Relaxed structures from a DFT study of these cases:
- (ethylcyclopentadienyl)(pyrrolyl)ruthenium adsorbed on amorphous Al2O3 with 7.2 OH per nm²
- the reaction O-H* + Ru(EtCp)(NC4H4) → O-Ru(EtCp)* + pyrrole (Ru(EtCp)(NC4H4) = (ethylcyclopentadienyl)(pyrrolyl)ruthenium) on amorphous Al2O3 with 7.2 OH per nm²
- the reaction O-H* + Ru(EtCp)(NC4H4) → O-Ru(NC4H4)* + EtCpH (Ru(EtCp)(NC4H4) = (ethylcyclopentadienyl)(pyrrolyl)ruthenium) on amorphous Al2O3 with 7.2 OH per nm²

They can include metastable forms and reference structures, such as a clean host or a free molecule. Learned potentials proposed many of the starting structures, and made any amorphous part.

A slab (Al36C7H22O61Ru), relaxed in r2SCAN+rVV10 with the first 52 atoms held:
127
Lattice="10.3634 0 0 -0.0736 10.699 0 0 0 32.5" pbc="T T F"
H 0.559 4.656 6
H 9.607 0.713 6.199
H 5.632 10.403 6.731
O 0.467 5.129 6.829
O 9.748 10.666 6.761
H 9.216 6.821 7.071
O 5.081 10.394 7.52
H 5.85 3.325 7.611
H 1.074 0.032 7.696
O 8.667 6.339 7.703
O 9.895 2.857 7.856
O 7.309 9.059 7.923
O 7.394 1.112 8.008
O 5.21 2.731 8.013
O 2.407 3.369 8.13
Al 9.449 4.684 8.081
Al 1.776 5.05 8.104
O 2.843 6.349 8.106
Al 8.641 10.293 8.097
O 1.708 0.529 8.281
Al 1.059 2.227 8.485
Al 5.694 1.061 8.626
O 7.882 4.029 8.639
O 9.609 8.793 8.656
Al 8.473 2.212 8.85
Al 5.698 9.097 8.78
Al 8.071 7.672 8.858
O 3.776 9.044 9.201
Al 3.864 3.176 9.336
O 0.419 4.942 9.326
O 9.387 0.712 9.424
Al 3.141 7.388 9.432
O 4.031 1.361 9.509
O 6.329 7.542 9.528
Al 2.936 10.63 9.5
O 5.972 10.427 9.972
Al 6.879 4.149 10.114
O 0.801 2.328 10.245
O 5.134 4.168 10.174
Al 10.305 8.272 10.16
O 1.593 7.613 10.329
O 9.011 7.104 10.36
O 7.605 2.534 10.503
O 2.728 4.054 10.619
Al 0.226 0.58 10.739
O 4.096 6.629 10.674
Al 0.954 4.024 10.781
O 1.936 10.629 10.955
O 7.274 5.504 11.122
Al 5.875 6.843 11.183
O 9.971 9.604 11.252
Al 4.009 4.947 11.604
Al 8.889 5.937 11.695
Al 5.944 10.145 11.674
O 10.063 4.558 11.964
Al 8.084 1.786 12.054
Al 1.964 7.261 12.078
O 9.83 1.377 12.212
O 6.331 8.411 12.177
O 7.237 0.349 12.444
O 2.459 5.641 12.566
O 5.228 5.94 12.616
O 4.443 10.552 12.589
O 0.242 7.437 12.678
Al 2.559 10.376 12.701
O 4.498 3.536 12.765
Al 10.052 9.145 12.896
O 2.733 8.515 13.045
O 7.605 3.04 13.18
O 2.314 1.412 13.347
O 8.616 5.938 13.507
O 0.872 10.207 13.537
Al 0.431 1.203 13.719
Al 3.484 2.581 13.846
Al 5.996 3.298 13.751
Al 9.708 4.391 13.815
Al 7.017 8.517 13.833
O 8.776 8.656 13.988
Al 5.051 0.112 14.299
Al 2.269 5.346 14.307
Al 5.112 6.128 14.315
O 0.306 2.925 14.355
O 5.056 1.879 14.534
Al 9.938 7.059 14.47
O 0.558 5.547 14.557
H 1.227 3.247 14.707
O 6.498 9.982 14.749
O 2.642 3.744 14.823
O 6.472 7.138 14.782
O 9.435 0.902 14.936
O 6.034 4.69 14.896
O 3.472 6.571 14.868
Al 2.804 8.329 14.918
O 3.622 9.96 15.032
Al 7.621 5.629 15.063
O 0.944 8.08 15.22
O 8.646 4.148 15.31
Al 7.981 10.66 15.527
Al 9.102 2.5 15.8
O 8.822 6.739 15.941
H 0.636 8.728 15.866
H 6.602 1.909 16.141
O 7.502 1.576 16.215
H 8.521 7.582 16.335
O 8.436 9.47 16.724
H 3.689 2.569 16.846
O 3.048 8.41 16.758
Ru 3.465 10.366 17.124
O 10.017 2.481 17.265
H 2.714 7.775 17.392
C 3.668 1.766 17.568
H 8.749 9.785 17.574
H 10.175 3.32 17.697
H 5.829 1.225 17.883
H 1.47 1.476 17.887
C 4.784 1.062 18.103
C 2.485 1.186 18.133
C 4.308 0.062 19.034
C 2.885 0.171 19.069
H 5.911 9.481 19.178
H 2.148 10.248 19.653
C 5.102 9.839 19.822
H 4.523 8.96 20.119
H 6.361 0.692 20.774
C 5.69 10.523 21.059
H 6.332 9.838 21.615
H 4.973 0.17 21.727

A slab (Al36C7H22O61Ru), relaxed in r2SCAN+rVV10 with the first 52 atoms held:
127
Lattice="10.3634 0 0 -0.0736 10.699 0 0 0 32.5" pbc="T T F"
H 0.559 4.656 6
H 9.607 0.713 6.198
H 5.632 10.403 6.731
O 0.467 5.129 6.828
O 9.748 10.666 6.761
H 9.216 6.821 7.071
O 5.081 10.394 7.52
H 5.85 3.325 7.611
H 1.074 0.032 7.696
O 8.667 6.339 7.703
O 9.895 2.857 7.856
O 7.309 9.059 7.923
O 7.394 1.112 8.008
O 5.21 2.731 8.013
O 2.407 3.369 8.13
Al 9.449 4.684 8.081
Al 1.776 5.05 8.104
O 2.843 6.349 8.106
Al 8.641 10.293 8.097
O 1.708 0.529 8.281
Al 1.059 2.227 8.485
Al 5.694 1.061 8.626
O 7.882 4.029 8.639
O 9.609 8.793 8.656
Al 8.473 2.212 8.85
Al 5.698 9.097 8.78
Al 8.071 7.672 8.858
O 3.776 9.044 9.201
Al 3.864 3.176 9.336
O 0.419 4.942 9.326
O 9.387 0.712 9.424
Al 3.141 7.388 9.432
O 4.031 1.361 9.509
O 6.329 7.542 9.528
Al 2.936 10.63 9.5
O 5.972 10.427 9.972
Al 6.879 4.149 10.114
O 0.801 2.328 10.245
O 5.134 4.168 10.174
Al 10.305 8.272 10.16
O 1.593 7.613 10.329
O 9.011 7.104 10.36
O 7.605 2.534 10.503
O 2.728 4.054 10.619
Al 0.226 0.58 10.739
O 4.096 6.629 10.674
Al 0.954 4.024 10.781
O 1.936 10.629 10.955
O 7.274 5.504 11.122
Al 5.875 6.843 11.183
O 9.971 9.604 11.252
Al 4.009 4.947 11.604
Al 8.89 5.936 11.697
Al 5.939 10.143 11.673
O 10.061 4.552 11.966
Al 8.073 1.788 12.059
Al 1.959 7.258 12.074
O 9.821 1.38 12.201
O 6.337 8.413 12.18
O 7.217 0.356 12.456
O 2.455 5.642 12.562
O 5.223 5.953 12.618
O 4.438 10.538 12.587
O 0.234 7.43 12.673
Al 2.556 10.373 12.702
O 4.504 3.554 12.77
Al 10.049 9.14 12.895
O 2.721 8.511 13.045
O 7.602 3.044 13.189
O 2.297 1.415 13.322
O 8.61 5.927 13.512
O 0.863 10.207 13.546
Al 0.417 1.205 13.702
Al 3.477 2.579 13.814
Al 5.995 3.278 13.786
Al 9.696 4.376 13.815
Al 7.016 8.517 13.84
O 8.775 8.645 13.99
Al 5.059 0.115 14.296
Al 2.263 5.347 14.299
Al 5.113 6.126 14.316
O 0.302 2.914 14.372
O 5.022 1.871 14.501
Al 9.931 7.048 14.467
O 0.552 5.537 14.555
H 1.246 3.248 14.682
O 2.619 3.734 14.797
O 6.472 7.138 14.789
O 6.505 9.983 14.775
O 9.389 0.915 14.889
O 6.03 4.692 14.907
O 3.468 6.567 14.874
Al 2.799 8.322 14.915
O 3.614 9.959 15.014
Al 7.62 5.616 15.07
O 0.942 8.067 15.219
O 8.651 4.135 15.325
Al 7.991 10.654 15.551
Al 9.145 2.496 15.817
O 8.823 6.726 15.944
H 0.63 8.726 15.852
O 7.57 1.556 16.306
H 8.525 7.569 16.339
O 8.468 9.458 16.735
H 2.48 2.418 16.77
O 3.036 8.44 16.759
H 5.114 2.075 16.997
H 7.126 1.684 17.144
Ru 3.395 10.421 17.065
O 10.043 2.453 17.293
H 2.693 7.819 17.402
C 2.971 1.751 17.462
H 8.898 9.766 17.534
C 4.373 1.571 17.599
H 0.086 3.259 17.609
H 6.457 10.467 18.187
C 2.318 0.876 18.401
H 1.246 0.794 18.502
C 4.601 0.561 18.608
C 5.932 0.054 19.058
C 3.321 0.176 19.136
H 6.858 2.012 19.349
H 5.715 9.833 19.631
C 6.689 1.084 19.902
H 3.086 10.142 19.913
H 7.663 0.7 20.209
H 6.123 1.344 20.798

A slab (Al36H14O61), relaxed in r2SCAN+rVV10 with the first 52 atoms held:
111
Lattice="10.3634 0 0 -0.0736 10.699 0 0 0 32.5" pbc="T T F"
H 0.559 4.656 6
H 9.607 0.713 6.198
H 5.632 10.403 6.731
O 0.467 5.129 6.828
O 9.748 10.666 6.761
H 9.216 6.821 7.071
O 5.081 10.394 7.52
H 5.85 3.325 7.611
H 1.074 0.032 7.696
O 8.667 6.339 7.703
O 9.895 2.857 7.856
O 7.309 9.059 7.923
O 7.394 1.112 8.008
O 5.21 2.731 8.013
O 2.407 3.369 8.13
Al 9.449 4.684 8.081
Al 1.776 5.05 8.104
O 2.843 6.349 8.106
Al 8.641 10.293 8.097
O 1.708 0.529 8.281
Al 1.059 2.227 8.485
Al 5.694 1.061 8.626
O 7.882 4.029 8.639
O 9.609 8.793 8.656
Al 8.473 2.212 8.85
Al 5.698 9.097 8.78
Al 8.071 7.672 8.858
O 3.776 9.044 9.201
Al 3.864 3.176 9.336
O 0.419 4.942 9.326
O 9.387 0.712 9.424
Al 3.141 7.388 9.432
O 4.031 1.361 9.509
O 6.329 7.542 9.528
Al 2.936 10.63 9.5
O 5.972 10.427 9.972
Al 6.879 4.149 10.114
O 0.801 2.328 10.245
O 5.134 4.168 10.174
Al 10.305 8.272 10.16
O 1.593 7.613 10.329
O 9.011 7.104 10.36
O 7.605 2.534 10.503
O 2.728 4.054 10.619
Al 0.226 0.58 10.739
O 4.096 6.629 10.674
Al 0.954 4.024 10.782
O 1.936 10.629 10.955
O 7.274 5.504 11.122
Al 5.875 6.843 11.183
O 9.971 9.604 11.252
Al 4.009 4.947 11.604
Al 5.888 10.121 11.642
Al 8.892 5.933 11.7
O 10.054 4.546 11.951
Al 8.016 1.818 12.087
Al 1.988 7.266 12.084
O 9.744 1.325 12.217
O 6.373 8.449 12.193
O 4.389 10.534 12.501
O 6.89 0.554 12.575
O 2.48 5.65 12.573
O 5.235 5.972 12.621
O 0.266 7.422 12.66
Al 2.554 10.395 12.685
O 4.518 3.565 12.766
Al 10.096 9.123 12.897
O 2.734 8.534 13.062
O 7.634 3.123 13.178
O 2.314 1.423 13.329
O 8.61 5.927 13.51
O 0.881 10.224 13.529
Al 0.406 1.205 13.713
Al 3.496 2.589 13.831
Al 6.015 3.335 13.78
Al 9.675 4.361 13.809
Al 7.064 8.505 13.873
Al 5.348 0.234 14.041
O 8.815 8.621 13.962
O 0.305 2.916 14.336
Al 2.267 5.355 14.319
Al 5.128 6.142 14.326
O 5.075 1.912 14.5
O 0.547 5.513 14.526
Al 9.955 7.037 14.457
H 1.244 3.254 14.666
O 2.628 3.739 14.795
O 6.488 7.146 14.808
O 6.626 9.996 14.783
O 6.046 4.715 14.917
O 3.493 6.573 14.884
Al 2.842 8.336 14.931
O 3.901 9.974 14.911
O 9.438 0.912 14.962
Al 7.644 5.625 15.097
O 0.978 8.044 15.167
O 8.656 4.135 15.342
Al 8.047 10.659 15.653
Al 9.19 2.525 15.872
O 8.853 6.741 15.938
H 3.913 10.034 15.883
H 0.85 8.331 16.08
O 7.611 1.571 16.342
H 8.562 7.584 16.342
O 2.966 8.625 16.696
O 8.467 9.416 16.792
H 6.909 1.826 16.939
O 10.156 2.655 17.279
H 3.029 7.873 17.284
H 8.91 9.631 17.612
H 0.29 1.93 17.65

A slab (Al36C4H17NO61Ru), relaxed in r2SCAN+rVV10 with the first 52 atoms held:
120
Lattice="10.3634 0 0 -0.0736 10.699 0 0 0 32.5" pbc="T T F"
H 0.559 4.656 6
H 9.607 0.713 6.198
H 5.632 10.403 6.731
O 0.467 5.129 6.828
O 9.748 10.666 6.761
H 9.216 6.821 7.071
O 5.081 10.394 7.52
H 5.85 3.325 7.611
H 1.074 0.032 7.696
O 8.667 6.339 7.703
O 9.895 2.857 7.856
O 7.309 9.059 7.923
O 7.394 1.112 8.008
O 5.21 2.731 8.013
O 2.407 3.369 8.13
Al 9.449 4.684 8.081
Al 1.776 5.05 8.104
O 2.843 6.349 8.106
Al 8.641 10.293 8.097
O 1.708 0.529 8.281
Al 1.059 2.227 8.485
Al 5.694 1.061 8.626
O 7.882 4.029 8.639
O 9.609 8.793 8.656
Al 8.473 2.212 8.85
Al 5.698 9.097 8.78
Al 8.071 7.672 8.858
O 3.776 9.044 9.201
Al 3.864 3.176 9.336
O 0.419 4.942 9.326
O 9.387 0.712 9.424
Al 3.141 7.388 9.432
O 4.031 1.361 9.509
O 6.329 7.542 9.528
Al 2.936 10.63 9.5
O 5.972 10.427 9.972
Al 6.879 4.149 10.114
O 0.801 2.328 10.245
O 5.134 4.168 10.174
Al 10.305 8.272 10.16
O 1.593 7.613 10.329
O 9.011 7.104 10.36
O 7.605 2.534 10.503
O 2.728 4.054 10.619
Al 0.226 0.58 10.739
O 4.096 6.629 10.674
Al 0.954 4.024 10.782
O 1.936 10.629 10.955
O 7.274 5.504 11.122
Al 5.875 6.843 11.183
O 9.971 9.604 11.252
Al 4.009 4.947 11.604
Al 5.891 10.121 11.648
Al 8.887 5.947 11.725
O 10.047 4.547 11.95
Al 8.035 1.812 12.078
Al 1.99 7.262 12.08
O 9.754 1.321 12.213
O 6.366 8.45 12.225
O 4.392 10.548 12.51
O 6.878 0.577 12.577
O 2.486 5.646 12.573
O 5.233 5.961 12.609
O 0.267 7.408 12.646
O 4.512 3.528 12.726
Al 2.557 10.393 12.686
Al 10.095 9.109 12.898
O 2.746 8.528 13.059
O 7.684 3.132 13.167
O 2.319 1.42 13.353
O 8.595 5.927 13.542
O 0.887 10.213 13.524
Al 0.403 1.189 13.715
Al 6.033 3.341 13.687
Al 3.506 2.591 13.841
Al 9.609 4.359 13.804
Al 7.071 8.492 13.919
Al 5.364 0.242 14.047
O 8.819 8.593 13.956
O 0.289 2.907 14.339
Al 2.26 5.35 14.313
Al 5.142 6.145 14.304
Al 9.934 7.01 14.443
O 5.108 1.935 14.522
O 0.54 5.488 14.527
H 1.212 3.253 14.639
O 2.651 3.744 14.818
O 6.025 4.684 14.83
O 6.637 10.011 14.801
O 9.425 0.896 14.939
O 3.501 6.558 14.886
O 6.472 7.142 14.873
Al 2.849 8.329 14.927
O 3.914 9.976 14.915
O 0.987 8.023 15.147
Al 7.596 5.608 15.349
O 8.667 4.12 15.366
Al 8.077 0.044 15.715
Al 9.206 2.486 15.865
H 3.935 10.036 15.886
O 8.909 6.771 15.975
H 0.793 8.41 16.009
O 7.609 1.645 16.411
H 8.627 7.619 16.372
O 3.005 8.618 16.689
O 8.454 9.483 16.833
H 4.747 5.391 17.142
H 0.708 2.889 17.236
Ru 6.502 3.11 17.163
O 10.182 2.541 17.297
N 6.889 5.123 17.279
H 2.878 7.888 17.293
H 8.976 9.743 17.594
C 5.563 4.933 17.68
H 8.778 4.394 18.067
C 7.702 4.397 18.174
C 5.521 4.067 18.8
C 6.874 3.722 19.127
H 4.624 3.717 19.287
H 7.216 3.096 19.936

A slab (Al36C4H17NO61Ru), relaxed in r2SCAN+rVV10 with the first 52 atoms held:
120
Lattice="10.3634 0 0 -0.0736 10.699 0 0 0 32.5" pbc="T T F"
H 0.559 4.656 6
H 9.607 0.713 6.198
H 5.632 10.403 6.731
O 0.467 5.129 6.828
O 9.748 10.666 6.761
H 9.216 6.821 7.071
O 5.081 10.394 7.52
H 5.85 3.325 7.611
H 1.074 0.032 7.696
O 8.667 6.339 7.703
O 9.895 2.857 7.856
O 7.309 9.059 7.923
O 7.394 1.112 8.008
O 5.21 2.731 8.013
O 2.407 3.369 8.13
Al 9.449 4.684 8.081
Al 1.776 5.05 8.104
O 2.843 6.349 8.106
Al 8.641 10.293 8.097
O 1.708 0.529 8.281
Al 1.059 2.227 8.485
Al 5.694 1.061 8.626
O 7.882 4.029 8.639
O 9.609 8.793 8.656
Al 8.473 2.212 8.85
Al 5.698 9.097 8.78
Al 8.071 7.672 8.858
O 3.776 9.044 9.201
Al 3.864 3.176 9.336
O 0.419 4.942 9.326
O 9.387 0.712 9.424
Al 3.141 7.388 9.432
O 4.031 1.361 9.509
O 6.329 7.542 9.528
Al 2.936 10.63 9.5
O 5.972 10.427 9.972
Al 6.879 4.149 10.114
O 0.801 2.328 10.245
O 5.134 4.168 10.174
Al 10.305 8.272 10.16
O 1.593 7.613 10.329
O 9.011 7.104 10.36
O 7.605 2.534 10.503
O 2.728 4.054 10.619
Al 0.226 0.58 10.739
O 4.096 6.629 10.674
Al 0.954 4.024 10.782
O 1.936 10.629 10.955
O 7.274 5.504 11.122
Al 5.875 6.843 11.183
O 9.971 9.604 11.252
Al 4.009 4.947 11.604
Al 5.887 10.105 11.647
Al 8.882 5.953 11.722
O 10.054 4.548 11.954
Al 8.014 1.797 12.08
Al 1.989 7.262 12.078
O 9.749 1.325 12.213
O 6.369 8.443 12.231
O 4.387 10.533 12.506
O 6.89 0.537 12.575
O 2.478 5.644 12.568
O 5.233 5.972 12.611
O 0.276 7.421 12.653
Al 2.555 10.381 12.68
O 4.5 3.561 12.755
Al 10.086 9.115 12.897
O 2.751 8.52 13.057
O 7.64 3.074 13.204
O 2.293 1.421 13.32
O 8.614 5.951 13.524
O 0.891 10.203 13.521
Al 0.408 1.178 13.7
Al 3.485 2.579 13.813
Al 6.008 3.321 13.76
Al 9.656 4.408 13.794
Al 7.073 8.505 13.931
O 8.821 8.594 13.963
Al 5.347 0.228 14.052
Al 2.27 5.353 14.307
Al 5.156 6.146 14.309
O 0.272 2.891 14.389
Al 9.93 7.03 14.444
O 5.052 1.908 14.486
O 0.554 5.508 14.542
H 1.25 3.248 14.67
O 2.584 3.714 14.792
O 6.626 10.02 14.825
O 9.426 0.85 14.931
O 6.015 4.694 14.872
O 3.509 6.547 14.882
O 6.482 7.148 14.885
Al 2.848 8.316 14.921
O 3.89 9.962 14.916
O 0.995 8.025 15.159
O 8.679 4.153 15.302
Al 7.579 5.595 15.379
Al 9.141 2.48 15.672
Al 8.04 0.075 15.772
H 3.91 10.014 15.888
O 8.906 6.774 15.988
H 0.904 8.211 16.102
H 8.607 7.635 16.35
O 7.647 1.693 16.444
O 2.972 8.557 16.706
O 8.404 9.484 16.867
H 5.15 4.018 16.956
H 3.292 7.819 17.223
N 6.999 5.072 17.349
O 9.723 2.711 17.387
H 10.337 3.429 17.558
H 9.031 9.696 17.561
C 5.905 4.243 17.691
Ru 7.698 3.212 17.862
C 7.793 5.191 18.504
H 8.677 5.807 18.479
C 6.03 3.826 19.037
H 5.347 3.18 19.564
C 7.231 4.427 19.555
H 7.632 4.326 20.551

A slab (Al36C11H27NO61Ru), relaxed in r2SCAN+rVV10 with the first 52 atoms held:
137
Lattice="10.3634 0 0 -0.0736 10.699 0 0 0 32.5" pbc="T T F"
H 0.559 4.656 6
H 9.607 0.713 6.199
H 5.632 10.403 6.731
O 0.467 5.129 6.829
O 9.748 10.666 6.761
H 9.216 6.821 7.071
O 5.081 10.394 7.52
H 5.85 3.325 7.611
H 1.074 0.032 7.696
O 8.667 6.339 7.703
O 9.895 2.857 7.856
O 7.309 9.059 7.923
O 7.394 1.112 8.008
O 5.21 2.731 8.013
O 2.407 3.369 8.13
Al 9.449 4.684 8.081
Al 1.776 5.05 8.104
O 2.843 6.349 8.106
Al 8.641 10.293 8.097
O 1.708 0.529 8.281
Al 1.059 2.227 8.485
Al 5.694 1.061 8.626
O 7.882 4.029 8.639
O 9.609 8.793 8.656
Al 8.473 2.212 8.85
Al 5.698 9.097 8.78
Al 8.071 7.672 8.858
O 3.776 9.044 9.201
Al 3.864 3.176 9.336
O 0.419 4.942 9.326
O 9.387 0.712 9.424
Al 3.141 7.388 9.432
O 4.031 1.361 9.509
O 6.329 7.542 9.528
Al 2.936 10.63 9.5
O 5.972 10.427 9.972
Al 6.879 4.149 10.114
O 0.801 2.328 10.245
O 5.134 4.168 10.174
Al 10.305 8.272 10.16
O 1.593 7.613 10.329
O 9.011 7.104 10.36
O 7.605 2.534 10.503
O 2.728 4.054 10.619
Al 0.226 0.58 10.739
O 4.096 6.629 10.674
Al 0.954 4.024 10.781
O 1.936 10.629 10.955
O 7.274 5.504 11.122
Al 5.875 6.843 11.183
O 9.971 9.604 11.252
Al 4.009 4.947 11.604
Al 5.914 10.139 11.649
Al 8.886 5.934 11.718
O 10.036 4.535 11.949
Al 8.059 1.836 12.089
Al 1.994 7.258 12.075
O 9.771 1.33 12.207
O 6.374 8.444 12.182
O 4.397 10.528 12.499
O 6.907 0.6 12.56
O 2.468 5.638 12.563
O 5.233 5.966 12.615
O 0.264 7.431 12.653
Al 2.557 10.381 12.685
O 4.545 3.54 12.75
Al 10.083 9.134 12.897
O 2.75 8.517 13.051
O 2.314 1.422 13.325
O 7.757 3.131 13.267
O 8.596 5.929 13.538
O 0.895 10.209 13.522
Al 0.422 1.192 13.703
Al 3.503 2.589 13.827
Al 6.052 3.313 13.757
Al 9.561 4.348 13.824
Al 7.044 8.44 13.861
O 8.793 8.646 13.96
Al 5.29 0.208 14.06
Al 2.245 5.333 14.307
Al 5.137 6.093 14.322
O 0.236 2.895 14.372
Al 9.965 7.003 14.387
O 5.09 1.9 14.503
O 0.522 5.471 14.512
H 1.171 3.249 14.678
O 6.566 9.946 14.731
O 2.602 3.716 14.782
O 6.465 7.124 14.849
O 9.419 0.845 14.885
O 6.036 4.66 14.887
O 3.495 6.53 14.861
Al 2.849 8.291 14.916
O 3.821 9.999 14.907
O 1.006 8.008 15.15
Al 7.526 5.616 15.443
O 8.718 4.178 15.542
Al 8.021 10.601 15.542
Al 9.179 2.44 15.831
O 8.944 6.86 15.92
H 3.794 10.041 15.881
H 0.902 8.09 16.108
O 7.559 1.518 16.234
H 8.694 7.753 16.287
H 6.689 1.851 16.464
O 3.013 8.508 16.696
O 8.468 9.386 16.714
O 10.146 2.231 17.245
H 3.587 7.899 17.165
H 0.088 1.342 17.427
N 7.147 5.584 17.359
H 6.592 7.652 17.509
Ru 9.437 5.552 17.612
H 1.775 6.586 17.637
H 8.389 9.534 17.658
H 1.389 3.916 17.809
H 7.155 3.496 17.852
C 6.474 6.664 17.929
C 6.74 4.464 18.081
C 1.031 6.08 18.238
H 0.131 8.724 18.329
C 0.851 4.674 18.355
C 5.681 6.236 18.961
C 5.857 4.825 19.063
C 0.035 6.735 19.056
C 10.124 4.424 19.257
C -0.054 8.21 19.278
H 8.138 8.278 19.334
H 9.738 3.453 19.519
H 5.051 6.856 19.581
C 9.623 5.695 19.684
H 5.393 4.166 19.781
H 0.776 8.506 19.932
C 8.993 8.67 19.892
H 8.935 9.761 19.927
H 8.759 5.849 20.316
H 8.889 8.311 20.917
